Relaxed crystal structures

CeIrSi2 (Cmcm), relaxed in PBE:
{"group": "Cmcm", "cell": {"a": 4.207, "b": 16.833, "c": 4.192}, "sites": [["Ce", "4c", 0, 0.106, 0.25], ["Ir", "4c", 0, 0.3229, 0.25], ["Si", "4c", 0, 0.4636, 0.25], ["Si", "4c", 0, 0.7503, 0.25]]}

TaIrSi (Pnma), relaxed in PBE:
{"group": "Pnma", "cell": {"a": 6.426, "b": 3.808, "c": 7.32}, "sites": [["Ta", "4c", 0.0243, 0.25, 0.6718], ["Ir", "4c", 0.1454, 0.25, 0.0648], ["Si", "4c", 0.2677, 0.25, 0.3757]]}

Hf4Ir7Si6 (Im-3m), no spin, relaxed in PBE:
{"group": "Im-3m", "cell": {"a": 8.076}, "sites": [["Hf", "8c", 0.25, 0.25, 0.25], ["Ir", "2a", 0, 0, 0], ["Ir", "12d", 0.25, 0, 0.5], ["Si", "12e", 0.3182, 0, 0]]}

Ta4Ir7Si6 (Im-3m), no spin, relaxed in PBE:
{"group": "Im-3m", "cell": {"a": 7.986}, "sites": [["Ta", "8c", 0.25, 0.25, 0.25], ["Ir", "2a", 0, 0, 0], ["Ir", "12d", 0.25, 0, 0.5], ["Si", "12e", 0.3128, 0, 0]]}

WIrSi (Pnma), relaxed in PBE:
{"group": "Pnma", "cell": {"a": 6.264, "b": 3.86, "c": 7.132}, "sites": [["W", "4c", 0.0275, 0.25, 0.6613], ["Ir", "4c", 0.1471, 0.25, 0.0642], ["Si", "4c", 0.2656, 0.25, 0.3744]]}

Ta3Ir2Si3 (Cmcm), relaxed in PBE:
{"group": "Cmcm", "cell": {"a": 3.807, "b": 10.19, "c": 12.574}, "sites": [["Ta", "8f", 0, 0.4435, 0.1224], ["Ta", "4c", 0, 0.1352, 0.25], ["Ir", "8f", 0, 0.7253, 0.0898], ["Si", "8f", 0, 0.1022, 0.0406], ["Si", "4c", 0, 0.8521, 0.25]]}
